Relaxed surfaces of Rb2In3 (I4/mmm)

Miller indices refer to the conventional cell with roughly a = 6.9 Å, c = 15.9 Å. A slab's termination, or an adsorbate's site, needn't be the most stable one. Unless it was free, the lattice is the bulk crystal's, which may come from another functional.

A (101) slab (12 In and 8 Rb atoms), relaxed in RPBE with the first 8 atoms held:
20
Lattice="7.1744 0 0 -3.5872 9.0363 0 0 0 27.6087" pbc="T T F"
In 3.587 8.409 11.472
Rb 3.587 0.958 12.158
In 3.587 5.35 12.449
Rb 0 3.075 13.074
Rb 0 6.453 14.535
In 3.587 4.178 15.16
Rb 3.587 8.57 15.451
In 3.587 1.119 16.136
Rb 0 8.602 7.906
In 3.587 7.084 8.534
Rb 0 2.796 8.701
In 3.587 4.03 9.468
In -1.467 6.17 10.542
In 1.467 6.17 10.542
In 1.467 3.358 17.067
In 5.707 3.358 17.067
In 3.587 5.499 18.141
Rb 0 6.733 18.907
In 3.587 2.445 19.074
Rb 0 0.927 19.703

A (101) slab (12 In and 8 Rb atoms), relaxed in RPBE with the first 10 atoms held:
20
Lattice="7.1744 0 0 -3.5872 9.0363 0 0 0 27.6087" pbc="T T F"
Rb 0 8.602 6.656
In 3.587 7.084 7.284
Rb 0 2.796 7.451
In 3.587 4.03 8.218
In -1.467 6.17 9.292
In 1.467 6.17 9.292
In 3.587 8.409 10.222
Rb 3.587 0.958 10.908
In 3.587 5.35 11.199
Rb 0 3.075 11.824
Rb -0.021 6.436 13.335
In 3.563 3.875 13.839
Rb 3.564 8.558 14.338
In 3.56 0.98 15.093
In 1.436 3.352 15.854
In 5.678 3.354 15.863
In 3.553 5.474 16.816
Rb -0.034 6.685 17.703
In 3.552 2.454 17.896
Rb -0.034 0.93 18.5
